Relaxed point defects in In2TeCdAs2 (P3m1)

Each is one defect in a periodic cell, named by the atoms that it adds and removes. Nearby atoms may have rearranged, and its site needn't be the most stable one. Unless it was free, the lattice is the bulk crystal's, which may come from another functional.

One Te vacancy (As18Cd9In18Te8, charge +2), relaxed in r2SCAN+rVV10:
53
Lattice="-13.1107 0 0 -6.5554 -11.3542 0 -6.5554 3.7847 10.9183" pbc="T T T"
In -13.107 -7.578 0.033
In -6.557 -3.775 0.029
Te -17.472 -7.633 2.8
Te -13.114 -7.56 2.84
Te -8.757 -7.626 2.799
Te -15.245 -3.772 2.811
Te -10.98 -3.77 2.809
Te -6.556 -3.769 2.837
Te -8.775 0.064 2.805
Te -4.324 0.064 2.803
Cd -17.464 -5.076 3.996
Cd -8.758 -5.07 3.997
Cd -6.548 -1.218 3.996
Cd -15.27 -8.805 4.097
Cd -10.955 -8.805 4.096
Cd -13.109 -5.075 4.089
Cd -19.672 -8.463 4.221
Cd -15.644 -1.455 4.219
Cd -10.568 -1.455 4.217
As -17.493 -5.041 6.6
As -8.724 -5.038 6.601
As -6.555 -1.283 6.603
As -19.666 -8.842 6.731
As -15.278 -8.825 6.67
As -10.94 -8.826 6.669
As -13.108 -5.07 6.663
As -15.288 -1.262 6.725
As -10.929 -1.262 6.723
In -15.328 -6.291 7.426
In -10.89 -6.292 7.425
In -6.554 1.217 7.438
In -19.664 -6.284 7.478
In -13.108 -2.567 7.452
In -17.501 -2.541 7.477
In -8.72 -2.539 7.481
In -15.327 1.273 7.458
In -10.892 1.274 7.456
As -23.993 -6.276 10.108
As -19.659 -6.302 10.132
As -15.326 -6.282 10.107
As -21.837 -2.532 10.137
As -17.488 -2.534 10.134
As -13.108 -2.492 10.104
As -19.667 1.207 10.123
As -15.284 1.257 10.112
As -10.939 1.253 10.11
In -13.102 -7.571 10.472
In -15.27 -3.754 10.892
In -10.945 -3.75 10.894
In -17.445 -0.007 10.904
In -8.778 -0.005 10.908
In -15.278 3.759 10.898
In -10.931 3.755 10.896

One Te vacancy (As18Cd9In18Te8, charge -2), relaxed in r2SCAN+rVV10:
53
Lattice="-13.1107 0 0 -6.5554 -11.3542 0 -6.5554 3.7847 10.9183" pbc="T T T"
In -15.313 -11.314 0.037
In -10.906 -11.309 0.032
In -15.217 -3.687 0.003
In -10.993 -3.683 0.009
In -17.43 -7.582 0.054
In -8.806 -7.573 0.053
In -19.666 -10.953 0.668
Te -13.117 -7.649 2.8
Te -6.543 -3.746 2.841
Te -17.624 -7.709 2.892
Te -8.615 -7.707 2.893
Te -15.261 -3.672 2.859
Te -10.929 -3.666 2.867
Te -8.976 -0.125 2.896
Te -4.134 -0.125 2.893
Cd -19.673 -9.832 3.491
Cd -15.332 -8.901 4.03
Cd -10.902 -8.905 4.033
Cd -17.452 -5.09 4.007
Cd -13.095 -5.089 3.989
Cd -8.734 -5.094 4.011
Cd -14.581 -1.085 4.035
Cd -11.643 -1.087 4.035
Cd -6.554 -1.173 4.058
As -19.666 -8.947 6.278
As -15.31 -8.828 6.648
As -10.91 -8.829 6.649
As -17.493 -5.044 6.618
As -13.107 -5.032 6.615
As -8.719 -5.047 6.621
As -15.29 -1.277 6.608
As -10.93 -1.281 6.608
As -6.554 -1.165 6.69
In -19.661 -6.446 7.312
In -17.49 -2.502 7.442
In -8.728 -2.507 7.444
In -15.235 1.257 7.423
In -10.984 1.253 7.422
In -15.297 -6.296 7.462
In -10.918 -6.296 7.462
In -13.111 -2.51 7.515
In -6.555 1.368 7.604
As -19.668 -6.338 10.047
As -24.047 -6.299 10.123
As -15.285 -6.286 10.123
As -21.845 -2.455 10.131
As -17.499 -2.447 10.127
As -15.286 1.29 10.103
As -10.923 1.293 10.102
As -13.116 -2.552 10.183
As -19.659 1.575 10.29
In -19.669 -3.787 10.858
In -13.103 0.005 10.914

One Te vacancy (As18Cd9In18Te8, charge -1, atomic moments summing to 0.5 μB), loosely relaxed in r2SCAN+rVV10:
53
Lattice="-13.1107 0 0 -6.5554 -11.3542 0 -6.5554 3.7847 10.9183" pbc="T T T"
In -15.306 -11.323 0.032
In -10.913 -11.321 0.03
In -6.55 -3.777 0.008
In -15.248 -3.725 0.029
In -10.962 -3.72 0.026
In -17.445 -7.571 0.068
In -8.779 -7.564 0.065
In -19.669 -11.161 0.523
Te -13.115 -7.614 2.78
Te -17.629 -7.712 2.901
Te -8.604 -7.71 2.903
Te -6.551 -3.765 2.854
Te -15.265 -3.645 2.876
Te -10.941 -3.645 2.875
Te -8.918 -0.088 2.884
Te -4.187 -0.083 2.883
Cd -19.672 -9.763 3.592
Cd -15.314 -8.868 4.034
Cd -10.917 -8.867 4.038
Cd -17.458 -5.085 4.035
Cd -13.103 -5.078 3.998
Cd -8.748 -5.087 4.04
Cd -14.682 -0.994 3.954
Cd -11.53 -1 3.956
Cd -6.55 -1.204 4.07
As -19.666 -8.932 6.337
As -17.476 -5.059 6.645
As -8.74 -5.062 6.65
As -13.109 -5.03 6.623
As -15.263 -1.253 6.563
As -10.952 -1.257 6.567
As -15.306 -8.828 6.652
As -10.915 -8.828 6.655
As -6.555 -1.191 6.692
In -19.663 -6.429 7.334
In -17.464 -2.505 7.411
In -8.753 -2.509 7.419
In -15.244 1.262 7.433
In -10.976 1.258 7.435
In -15.272 -6.308 7.484
In -10.948 -6.309 7.486
In -13.109 -2.505 7.497
In -6.556 1.345 7.567
As -19.666 -6.337 10.051
As -21.859 -2.47 10.115
As -17.473 -2.464 10.107
As -15.288 1.283 10.109
As -10.923 1.283 10.112
As -24.062 -6.303 10.168
As -15.271 -6.293 10.165
As -13.111 -2.537 10.167
As -19.661 1.463 10.257
In -19.664 -3.783 10.838

One As vacancy (As17Cd9In18Te9, charge +3), relaxed in r2SCAN+rVV10:
53
Lattice="-13.1107 0 0 -6.5554 -11.3542 0 -6.5554 3.7847 10.9183" pbc="T T T"
In -17.434 -7.545 0.007
In -8.787 -7.544 0.01
In -13.109 -0.062 0.001
In -13.111 -7.542 0.071
In -15.273 -3.803 0.081
In -10.951 -3.803 0.08
Te -17.371 -7.467 2.834
Te -8.825 -7.487 2.836
Te -6.553 -3.704 2.779
Te -13.131 -0.194 2.828
Te -8.739 -0.002 2.792
Te -4.412 -0.01 2.787
Te -13.104 -7.576 2.862
Te -15.283 -3.807 2.876
Te -10.922 -3.817 2.874
Cd -19.643 -8.882 3.135
Cd -15.273 -8.896 4.017
Cd -10.93 -8.901 4.013
Cd -17.55 -4.952 4.031
Cd -8.655 -4.971 4.03
Cd -15.421 -1.28 4.03
Cd -10.844 -1.288 4.022
Cd -13.103 -5.076 4.069
Cd -6.578 -1.229 4.064
As -15.255 -8.762 6.607
As -10.962 -8.768 6.603
As -13.106 -5.052 6.648
As -17.42 -5.018 6.616
As -8.795 -5.021 6.616
As -15.275 -1.325 6.614
As -10.951 -1.324 6.61
As -6.558 -1.246 6.639
In -15.264 -6.274 7.54
In -10.95 -6.281 7.541
In -13.111 -2.572 7.532
In -17.497 -2.506 7.469
In -8.729 -2.507 7.467
In -6.555 1.266 7.458
In -15.791 0.975 7.649
In -10.43 0.978 7.643
In -19.662 -5.734 7.656
As -21.83 -2.509 10.116
As -17.502 -2.509 10.117
As -19.667 1.229 10.11
As -24.061 -6.293 10.169
As -19.662 -6.314 10.182
As -15.264 -6.29 10.168
As -13.111 -2.567 10.16
As -15.294 1.255 10.181
As -10.925 1.256 10.176
In -21.889 -7.554 10.899
In -17.433 -7.555 10.896
In -13.109 -0.062 10.893

One As vacancy (As17Cd9In18Te9, charge -3), relaxed in r2SCAN+rVV10:
53
Lattice="-13.1107 0 0 -6.5554 -11.3542 0 -6.5554 3.7847 10.9183" pbc="T T T"
In -13.104 -7.6 0.003
In -6.024 -3.425 0.146
Te -15.387 -3.756 2.529
Te -4.4 -0.039 2.653
Te -8.656 -7.651 2.844
Te -17.458 -7.539 2.825
Te -8.718 -0.019 2.8
Te -13.026 -7.511 2.853
Te -10.983 -3.734 2.857
Te -13.135 0.005 2.858
Te -6.632 -3.813 2.965
Cd -10.871 -8.953 4.011
Cd -15.243 -8.836 3.972
Cd -8.851 -5.134 4.035
Cd -17.421 -4.969 4.05
Cd -13.278 -4.937 4.01
Cd -15.389 -1.339 3.981
Cd -6.472 -1.255 4.087
Cd -10.913 -1.195 4.112
Cd -19.553 -8.863 4.191
As -15.154 -8.771 6.572
As -10.822 -8.848 6.626
As -8.758 -5.081 6.626
As -13.133 -4.97 6.639
As -15.275 -1.277 6.605
As -17.469 -5.063 6.662
As -10.884 -1.153 6.715
As -6.545 -1.238 6.689
As -19.48 -8.908 6.814
In -10.964 -6.307 7.443
In -19.683 -6.332 7.508
In -15.265 -6.296 7.548
In -8.746 -2.561 7.473
In -17.465 -2.529 7.492
In -15.203 1.237 7.533
In -6.466 1.305 7.525
In -13.063 -2.454 7.564
In -10.586 1.338 7.859
As -24.153 -6.309 10.119
As -21.844 -2.55 10.13
As -15.494 -6.415 10.19
As -19.717 -6.331 10.158
As -17.447 -2.541 10.163
As -13.094 -2.313 10.233
As -19.809 1.209 10.176
As -15.213 1.193 10.195
In -9.341 0.083 10.336
In -11.174 3.148 10.544
In -21.941 -7.585 10.839
In -15.202 -3.847 10.868
In -10.97 -3.756 10.865
In -17.519 0.02 10.913
In -6.686 3.763 10.895

One As vacancy (As17Cd9In18Te9, charge +1), relaxed in r2SCAN+rVV10:
53
Lattice="-13.1107 0 0 -6.5554 -11.3542 0 -6.5554 3.7847 10.9183" pbc="T T T"
In -19.669 -11.308 0.115
In -17.521 -7.572 0.162
In -8.716 -7.567 0.16
Te -13.109 -7.543 2.796
Te -15.334 -3.835 2.762
Te -10.886 -3.841 2.759
Te -6.549 -3.754 2.794
Te -8.712 -0.018 2.797
Te -4.387 -0.017 2.795
Te -17.707 -7.767 3.017
Te -8.517 -7.754 3.006
Te -13.099 0.134 2.967
Cd -15.312 -8.808 3.945
Cd -10.9 -8.808 3.941
Cd -17.509 -5.164 3.93
Cd -8.701 -5.154 3.928
Cd -15.272 -1.312 3.922
Cd -10.929 -1.322 3.926
Cd -13.11 -5.014 4.004
Cd -6.547 -1.268 4.076
Cd -19.654 -9.128 5.1
As -15.276 -1.305 6.54
As -10.95 -1.311 6.544
As -15.286 -8.775 6.562
As -10.937 -8.78 6.559
As -17.425 -4.986 6.555
As -13.11 -5.044 6.609
As -8.798 -4.995 6.555
As -6.56 -1.234 6.679
In -15.334 1.212 7.311
In -10.888 1.212 7.302
In -15.285 -6.281 7.49
In -10.94 -6.289 7.491
In -17.46 -2.48 7.477
In -13.116 -2.545 7.481
In -8.765 -2.488 7.484
In -6.555 1.292 7.485
In -19.664 -5.819 7.563
As -15.265 1.281 9.989
As -10.955 1.277 9.985
As -19.666 -6.315 10.127
As -15.284 -6.274 10.149
As -21.898 -2.542 10.144
As -17.444 -2.536 10.136
As -19.668 1.322 10.144
As -24.05 -6.28 10.151
As -13.116 -2.529 10.154
In -17.47 0.012 10.85
In -19.669 -3.748 10.916
In -13.11 0.01 10.89
In -8.755 0.008 10.851
In -15.325 3.771 10.895
In -10.895 3.767 10.893

One As vacancy (As17Cd9In18Te9, charge -1), relaxed in r2SCAN+rVV10:
53
Lattice="-13.1107 0 0 -6.5554 -11.3542 0 -6.5554 3.7847 10.9183" pbc="T T T"
In -13.087 -7.609 0.039
In -8.754 -7.596 0.033
In -2.664 -3.868 0.038
In -5.969 -3.836 0.024
In -10.913 -3.759 0.064
Te -4.38 -0.131 2.435
Te -17.479 -7.526 2.794
Te -15.292 -3.801 2.848
Te -6.577 -3.801 2.825
Te -13.068 -7.6 2.87
Te -8.775 -7.607 2.866
Te -10.926 -3.623 2.908
Te -13.128 -0.006 2.855
Te -8.734 -0.004 2.859
Cd -10.92 -9.09 3.96
Cd -19.623 -8.827 4.04
Cd -15.329 -8.824 4.037
Cd -13.061 -5.058 4.024
Cd -8.787 -5.065 4.019
Cd -15.418 -1.226 3.995
Cd -6.444 -1.243 3.994
Cd -17.501 -5.006 4.103
Cd -10.929 -1.082 4.261
As -10.922 -8.897 6.594
As -19.709 -8.756 6.647
As -15.241 -8.753 6.645
As -13.064 -4.974 6.623
As -8.789 -4.974 6.617
As -15.297 -1.245 6.608
As -6.545 -1.246 6.606
As -17.485 -5.046 6.698
As -10.922 -0.99 6.891
In -10.927 -6.343 7.41
In -19.744 -6.233 7.49
In -15.224 -6.231 7.49
In -17.475 -2.505 7.477
In -13.085 -2.455 7.493
In -8.757 -2.455 7.481
In -15.283 1.255 7.525
In -6.561 1.255 7.517
In -10.917 1.63 7.723
As -24.043 -6.441 10.092
As -19.669 -6.337 10.135
As -15.316 -6.325 10.135
As -21.854 -2.584 10.142
As -13.106 -2.557 10.152
As -17.482 -2.504 10.155
As -15.08 1.149 10.191
As -19.867 1.155 10.187
In -10.93 3.379 10.258
In -24.047 -3.905 10.855
In -15.269 3.705 10.912
In -6.605 3.718 10.909

One As vacancy (As17Cd9In18Te9, charge -2, atomic moments summing to 0.6 μB), relaxed in r2SCAN+rVV10:
53
Lattice="-13.1107 0 0 -6.5554 -11.3542 0 -6.5554 3.7847 10.9183" pbc="T T T"
In -13.131 -7.623 0.005
In -8.737 -7.62 0.019
In -10.902 -3.764 0.043
In -2.648 -3.601 0.054
Te -4.367 -0.144 2.492
Te -6.54 -3.809 2.691
Te -17.483 -7.547 2.812
Te -13.132 -0.023 2.835
Te -13.107 -7.622 2.857
Te -8.792 -7.571 2.864
Te -15.261 -3.835 2.894
Te -10.902 -3.658 2.902
Te -8.723 -0.011 2.863
Cd -10.934 -9.069 3.937
Cd -19.662 -8.841 4.013
Cd -13.031 -5.087 4.037
Cd -8.699 -5.01 4.03
Cd -15.398 -1.273 4.024
Cd -6.454 -1.318 3.985
Cd -15.342 -8.846 4.095
Cd -17.523 -5.006 4.085
Cd -10.932 -1.115 4.228
As -10.963 -8.871 6.567
As -19.761 -8.76 6.621
As -13.081 -5.009 6.63
As -8.764 -4.966 6.64
As -6.551 -1.263 6.603
As -15.302 -1.24 6.636
As -15.326 -8.819 6.707
As -17.492 -5.057 6.688
As -10.939 -1.049 6.856
In -10.919 -6.33 7.418
In -19.731 -6.257 7.528
In -15.246 -6.275 7.5
In -17.479 -2.517 7.493
In -13.101 -2.492 7.511
In -8.758 -2.452 7.54
In -6.574 1.249 7.509
In -15.341 1.277 7.521
In -11.049 1.535 7.774
As -24 -6.35 10.097
As -19.583 -6.389 10.17
As -15.3 -6.354 10.151
As -17.486 -2.528 10.169
As -13.123 -2.536 10.163
As -21.843 -2.433 10.2
As -19.759 1.188 10.173
As -15.167 1.201 10.177
In -10.817 3.208 10.337
In -12.562 0.07 10.685
In -10.907 -3.804 10.857
In -19.649 3.749 10.874
In -15.253 3.751 10.904

One As vacancy (As17Cd9In18Te9, charge -4, atomic moments summing to 0.5 μB), relaxed in r2SCAN+rVV10:
53
Lattice="-13.1107 0 0 -6.5554 -11.3542 0 -6.5554 3.7847 10.9183" pbc="T T T"
In -6.043 -3.42 0.011
Te -15.352 -3.776 2.647
Te -4.387 -0.015 2.723
Te -8.703 -7.603 2.807
Te -17.466 -7.545 2.818
Te -13.048 -7.517 2.814
Te -10.967 -3.772 2.832
Te -13.133 -0.008 2.833
Te -8.715 -0.014 2.801
Te -6.614 -3.814 2.898
Cd -10.895 -8.911 4.026
Cd -15.242 -8.825 3.995
Cd -15.379 -1.328 4.019
Cd -19.621 -8.847 4.111
Cd -8.8 -5.096 4.063
Cd -17.452 -4.985 4.068
Cd -13.239 -4.972 4.051
Cd -6.477 -1.282 4.078
Cd -10.913 -1.235 4.072
As -15.236 -8.825 6.591
As -10.874 -8.818 6.633
As -15.277 -1.264 6.634
As -19.556 -8.89 6.721
As -17.475 -5.079 6.675
As -8.747 -5.053 6.66
As -13.134 -4.992 6.667
As -10.895 -1.179 6.669
As -6.547 -1.248 6.68
In -19.688 -6.353 7.524
In -15.271 -6.344 7.548
In -10.95 -6.29 7.469
In -17.466 -2.537 7.493
In -8.759 -2.528 7.514
In -15.246 1.27 7.512
In -6.51 1.302 7.51
In -13.057 -2.463 7.552
In -10.741 1.298 7.896
As -24.101 -6.269 10.139
As -19.616 -6.398 10.176
As -15.467 -6.444 10.198
As -17.447 -2.565 10.156
As -21.825 -2.436 10.167
As -13.088 -2.319 10.216
As -19.762 1.214 10.162
As -15.239 1.22 10.168
In -9.351 0.253 10.483
In -11.041 3.007 10.616
In -21.89 -7.568 10.837
In -15.183 -3.869 10.823
In -19.688 -3.85 10.861
In -10.928 -3.704 10.855
In -17.5 0.006 10.877
In -6.634 3.765 10.867

One Cd vacancy (As18Cd8In18Te9, charge -2), loosely relaxed in r2SCAN+rVV10:
53
Lattice="-13.1107 0 0 -6.5554 -11.3542 0 -6.5554 3.7847 10.9183" pbc="T T T"
In -6.554 -3.802 0.031
In -8.745 0 0.019
In -4.363 0.002 0.019
In -17.461 -7.565 0.152
In -8.766 -7.56 0.152
In -13.11 0.013 0.175
Te -13.112 -7.585 2.819
Te -15.311 -3.757 2.834
Te -10.92 -3.752 2.833
Te -17.706 -7.725 2.924
Te -8.527 -7.703 2.925
Te -6.554 -3.806 2.862
Te -8.737 -0.011 2.85
Te -4.36 -0.007 2.851
Te -13.103 0.358 2.942
Cd -15.383 -8.78 4.014
Cd -10.837 -8.778 4.017
Cd -17.451 -5.19 4.002
Cd -8.774 -5.172 4.01
Cd -13.113 -5.053 4.032
Cd -15.145 -1.196 3.998
Cd -11.057 -1.19 4.004
Cd -6.544 -1.28 4.069
As -19.663 -8.849 6.286
As -15.308 -8.835 6.636
As -10.91 -8.832 6.639
As -17.489 -5.067 6.625
As -8.733 -5.066 6.632
As -13.112 -5.042 6.643
As -15.284 -1.245 6.622
As -10.931 -1.246 6.627
As -6.553 -1.258 6.676
In -19.666 -6.449 7.394
In -17.453 -2.542 7.436
In -8.762 -2.541 7.442
In -15.191 1.321 7.406
In -11.026 1.319 7.408
In -15.301 -6.313 7.476
In -10.924 -6.311 7.477
In -13.11 -2.512 7.481
In -6.554 1.287 7.462
As -24.047 -6.294 10.15
As -19.665 -6.321 10.082
As -21.865 -2.523 10.12
As -17.472 -2.522 10.115
As -19.666 1.306 10.142
As -15.283 1.263 10.095
As -10.936 1.264 10.097
As -15.282 -6.289 10.151
As -13.112 -2.551 10.157
In -19.667 -3.789 10.9
In -17.483 0.008 10.916
In -8.737 0.008 10.917

One Cd vacancy (As18Cd8In18Te9, charge -1, atomic moments summing to 0.6 μB), loosely relaxed in r2SCAN+rVV10:
53
Lattice="-13.1107 0 0 -6.5554 -11.3542 0 -6.5554 3.7847 10.9183" pbc="T T T"
In -6.553 -3.792 0.02
In -8.747 -0.002 0.002
In -4.367 0 0.004
In -17.482 -7.572 0.118
In -8.75 -7.569 0.111
In -13.117 0.009 0.164
Te -13.11 -7.591 2.823
Te -15.311 -3.768 2.832
Te -10.915 -3.769 2.835
Te -8.758 -0.004 2.843
Te -4.357 -0.01 2.845
Te -17.723 -7.709 2.918
Te -8.507 -7.703 2.913
Te -6.552 -3.783 2.854
Te -13.109 0.393 2.94
Cd -15.377 -8.805 4.043
Cd -10.84 -8.812 4.041
Cd -17.464 -5.166 4.019
Cd -8.741 -5.152 4.027
Cd -13.111 -5.054 4.046
Cd -15.14 -1.21 4.005
Cd -11.066 -1.21 4.018
Cd -6.554 -1.273 4.09
As -19.661 -8.842 6.278
As -17.49 -5.065 6.633
As -8.731 -5.066 6.64
As -13.113 -5.038 6.649
As -15.283 -1.238 6.622
As -10.932 -1.238 6.632
As -15.31 -8.831 6.651
As -10.904 -8.827 6.65
As -6.551 -1.257 6.689
In -19.663 -6.451 7.394
In -17.448 -2.545 7.437
In -8.765 -2.543 7.444
In -15.183 1.32 7.404
In -11.032 1.322 7.409
In -15.299 -6.309 7.473
In -10.925 -6.305 7.476
In -13.109 -2.51 7.472
In -6.551 1.285 7.467
As -24.053 -6.302 10.149
As -19.667 -6.325 10.08
As -15.284 -6.299 10.145
As -21.871 -2.529 10.13
As -17.468 -2.525 10.123
As -13.113 -2.538 10.145
As -19.664 1.3 10.148
As -15.282 1.263 10.09
As -10.934 1.264 10.094
In -19.669 -3.796 10.888
In -17.478 0.008 10.911
In -8.739 0.007 10.91

One In vacancy (As18Cd9In17Te9, charge -3), loosely relaxed in r2SCAN+rVV10:
53
Lattice="-13.1107 0 0 -6.5554 -11.3542 0 -6.5554 3.7847 10.9183" pbc="T T T"
In -6.546 -3.818 0.002
Te -13.119 -0.002 2.523
Te -17.509 -7.581 2.818
Te -13.115 -7.562 2.813
Te -8.721 -7.574 2.824
Te -15.298 -3.746 2.817
Te -10.927 -3.746 2.82
Te -8.762 -0.021 2.823
Te -4.357 -0.02 2.824
Te -6.556 -3.78 2.855
Cd -19.669 -9.038 4.001
Cd -15.315 -8.849 4.046
Cd -10.911 -8.849 4.043
Cd -17.446 -5.067 4.033
Cd -8.776 -5.061 4.042
Cd -15.124 -1.165 4.014
Cd -11.104 -1.162 4.013
Cd -13.112 -5.027 4.058
Cd -6.557 -1.232 4.06
As -19.666 -8.839 6.611
As -15.288 -8.82 6.649
As -10.93 -8.825 6.645
As -17.472 -5.047 6.636
As -8.765 -5.048 6.643
As -15.287 -1.265 6.623
As -10.937 -1.263 6.623
As -13.115 -5.08 6.664
As -6.557 -1.214 6.662
In -19.673 -6.304 7.433
In -17.491 -2.519 7.456
In -13.111 -2.549 7.488
In -8.734 -2.518 7.461
In -15.299 1.259 7.478
In -10.92 1.261 7.479
In -15.316 -6.314 7.606
In -10.92 -6.322 7.607
In -6.553 1.291 7.62
As -19.682 -6.3 10.103
As -21.878 -2.487 10.128
As -17.475 -2.488 10.124
As -15.29 1.256 10.142
As -10.921 1.268 10.144
As -24.245 -6.479 10.234
As -15.122 -6.449 10.235
As -13.114 -2.573 10.153
As -19.651 1.597 10.246
In -21.931 -7.512 10.865
In -17.428 -7.495 10.867
In -24.01 -3.934 10.863
In -15.339 -3.915 10.871
In -19.678 -3.76 10.874
In -21.726 0.085 10.861
In -17.593 0.078 10.864

One In vacancy (As18Cd9In17Te9, charge -2, atomic moments summing to 0.6 μB), relaxed in r2SCAN+rVV10:
53
Lattice="-13.1107 0 0 -6.5554 -11.3542 0 -6.5554 3.7847 10.9183" pbc="T T T"
In -6.549 -3.82 0.014
Te -13.119 0.045 2.443
Te -17.501 -7.569 2.824
Te -13.114 -7.565 2.815
Te -8.719 -7.566 2.832
Te -15.296 -3.74 2.814
Te -10.933 -3.727 2.824
Te -8.771 -0.025 2.843
Te -4.345 -0.019 2.84
Te -6.558 -3.782 2.856
Cd -19.656 -9.031 3.995
Cd -10.908 -8.838 4.049
Cd -17.444 -5.061 4.045
Cd -15.088 -1.173 4.003
Cd -11.147 -1.153 4.011
Cd -15.31 -8.843 4.05
Cd -8.782 -5.055 4.054
Cd -13.112 -5.032 4.05
Cd -6.552 -1.253 4.079
As -19.667 -8.843 6.603
As -15.29 -8.828 6.648
As -10.936 -8.837 6.649
As -17.476 -5.049 6.649
As -15.281 -1.26 6.612
As -10.939 -1.258 6.617
As -13.122 -5.067 6.654
As -8.771 -5.054 6.66
As -6.556 -1.218 6.675
In -19.678 -6.316 7.435
In -17.484 -2.516 7.452
In -13.111 -2.54 7.482
In -8.74 -2.519 7.453
In -15.298 1.26 7.47
In -10.925 1.263 7.473
In -15.308 -6.322 7.569
In -10.948 -6.332 7.569
In -6.561 1.287 7.62
As -19.679 -6.314 10.113
As -13.108 -2.564 10.147
As -21.867 -2.497 10.122
As -17.476 -2.492 10.123
As -15.296 1.241 10.135
As -10.92 1.248 10.138
As -24.202 -6.45 10.217
As -15.168 -6.415 10.211
As -19.657 1.604 10.244
In -21.915 -7.561 10.91
In -17.437 -7.551 10.903
In -24.01 -3.908 10.882
In -15.32 -3.881 10.892
In -19.67 -3.772 10.883
In -21.718 0.071 10.86
In -17.601 0.071 10.874

One interstitial Te atom (As18Cd9In18Te10, charge -2), loosely relaxed in r2SCAN+rVV10:
55
Lattice="-13.1107 0 0 -6.5554 -11.3542 0 -6.5554 3.7847 10.9183" pbc="T T T"
In -5.752 -4.303 0.423
In -16.153 -4.526 0.697
Te -17.465 -7.462 2.701
Te -8.787 -7.476 2.7
Te -10.932 -3.725 2.727
Te -4.333 -0.114 2.75
Te -13.043 -7.577 2.76
Te -13.071 0.056 2.774
Te -8.736 0.052 2.779
Te -6.63 -3.789 3.03
Te -15.174 -3.844 3.191
Cd -19.687 -8.711 3.835
Cd -10.859 -8.922 3.893
Cd -15.308 -8.743 3.923
Cd -10.899 -1.258 4.02
Cd -12.896 -5.156 4.129
Cd -8.891 -5.038 4.103
Cd -15.21 -1.193 4.069
Cd -6.572 -1.186 4.057
Cd -17.516 -5.027 4.219
As -19.684 -8.704 6.404
As -15.283 -8.787 6.499
As -10.883 -8.774 6.483
As -10.903 -1.204 6.617
As -6.517 -1.172 6.641
As -13.071 -5.016 6.699
As -8.742 -4.967 6.677
As -15.262 -1.156 6.655
As -17.467 -5.021 6.783
In -10.89 -6.301 7.437
In -13.087 -2.456 7.448
In -10.992 1.34 7.377
In -15.261 1.409 7.422
In -6.487 1.379 7.435
In -19.685 -6.283 7.476
In -15.264 -6.325 7.47
In -17.443 -2.457 7.457
In -8.705 -2.418 7.476
As -12.298 1.56 9.803
Te -9.195 1.389 9.906
As -14.891 1.308 10.047
As -24.01 -6.46 10.069
As -15.318 -6.335 10.131
As -19.646 -6.193 10.122
As -21.78 -2.657 10.115
As -13.062 -2.68 10.082
As -17.393 -2.39 10.1
As -19.571 1.209 10.082
In -21.781 -7.58 10.848
In -23.971 -3.983 10.771
In -15.308 -3.816 10.789
In -17.211 0.225 10.75
In -10.994 3.682 10.83
In -6.552 3.705 10.849
In -19.529 -3.711 10.854

One interstitial Te atom (As18Cd9In18Te10, charge -1, atomic moments summing to 0.5 μB), loosely relaxed in r2SCAN+rVV10:
55
Lattice="-13.1107 0 0 -6.5554 -11.3542 0 -6.5554 3.7847 10.9183" pbc="T T T"
In -5.923 -4.244 0.329
In -16.075 -4.478 0.619
Te -17.453 -7.457 2.707
Te -8.775 -7.486 2.725
Te -10.923 -3.739 2.74
Te -13.035 -7.587 2.786
Te -4.334 -0.101 2.758
Te -13.066 0.049 2.778
Te -8.738 0.047 2.79
Te -6.596 -3.796 2.995
Te -15.21 -3.841 3.153
Cd -19.667 -8.722 3.845
Cd -10.844 -8.924 3.933
Cd -15.301 -8.749 3.937
Cd -10.9 -1.27 4.017
Cd -12.914 -5.147 4.114
Cd -8.863 -5.04 4.094
Cd -15.21 -1.186 4.064
Cd -6.571 -1.194 4.05
Cd -17.517 -5.038 4.223
As -19.691 -8.701 6.42
As -15.272 -8.792 6.516
As -10.868 -8.792 6.523
As -10.915 -1.208 6.615
As -6.521 -1.185 6.637
As -13.07 -5.022 6.687
As -8.741 -4.955 6.668
As -15.268 -1.181 6.653
As -17.467 -5.023 6.78
In -10.991 1.338 7.315
In -10.884 -6.302 7.425
In -13.091 -2.47 7.437
In -15.244 1.371 7.436
In -6.479 1.358 7.444
In -19.69 -6.269 7.464
In -15.263 -6.321 7.46
In -17.453 -2.467 7.465
In -8.716 -2.409 7.461
As -12.239 1.637 9.774
Te -9.207 1.45 9.895
As -23.994 -6.502 10.062
As -15.293 -6.314 10.12
As -19.674 -6.162 10.111
As -21.829 -2.693 10.108
As -13.048 -2.71 10.081
As -17.408 -2.392 10.107
As -19.575 1.199 10.093
As -14.877 1.269 10.075
In -23.987 -4.039 10.802
In -15.321 -3.802 10.827
In -17.22 0.215 10.773
In -17.548 -7.561 10.858
In -19.546 -3.689 10.896
In -19.654 3.696 10.862
In -15.205 3.75 10.875

One interstitial As atom (As19Cd9In18Te9, charge +1), relaxed in r2SCAN+rVV10:
55
Lattice="-13.1107 0 0 -6.5554 -11.3542 0 -6.5554 3.7847 10.9183" pbc="T T T"
In -13.117 -7.563 0.014
In -17.468 -7.595 0.084
In -8.76 -7.59 0.083
In -15.268 -3.782 0.105
In -10.955 -3.783 0.109
In -8.752 0.014 0.098
In -4.365 0.017 0.092
Te -6.559 -3.811 2.461
Te -13.092 -7.614 2.801
Te -13.107 0.021 2.807
Te -17.473 -7.502 2.885
Te -8.723 -7.506 2.882
Te -15.325 -3.786 2.914
Te -10.902 -3.79 2.914
Te -4.383 -0.056 2.894
Te -8.725 -0.048 2.899
Cd -15.297 -8.85 3.951
Cd -10.885 -8.862 3.953
Cd -19.648 -8.835 4.026
Cd -13.116 -5.104 3.951
Cd -17.662 -4.926 4.029
Cd -8.565 -4.93 4.024
Cd -6.554 -1.497 3.98
Cd -10.966 -1.251 4.063
Cd -15.244 -1.247 4.065
As -15.147 -8.746 6.536
As -11.071 -8.747 6.534
As -13.111 -5.246 6.539
As -19.678 -8.809 6.64
As -17.51 -5.025 6.635
As -8.714 -5.024 6.631
As -6.555 -1.287 6.591
As -10.918 -1.253 6.672
As -15.31 -1.246 6.674
As -13.112 0.019 7.18
In -15.35 -6.288 7.492
In -10.873 -6.291 7.488
In -13.11 -2.876 7.501
In -6.555 1.212 7.476
In -15.592 1.427 7.548
In -10.634 1.43 7.535
In -19.672 -6.254 7.573
In -17.55 -2.532 7.563
In -8.671 -2.536 7.56
As -24.024 -6.307 10.142
As -15.311 -6.305 10.144
As -13.113 -2.653 10.12
As -19.666 1.245 10.135
As -19.671 -6.314 10.205
As -21.859 -2.511 10.196
As -17.482 -2.512 10.197
In -13.107 -0.017 10.152
As -15.388 1.308 10.163
As -10.832 1.312 10.154
In -6.558 3.779 10.899
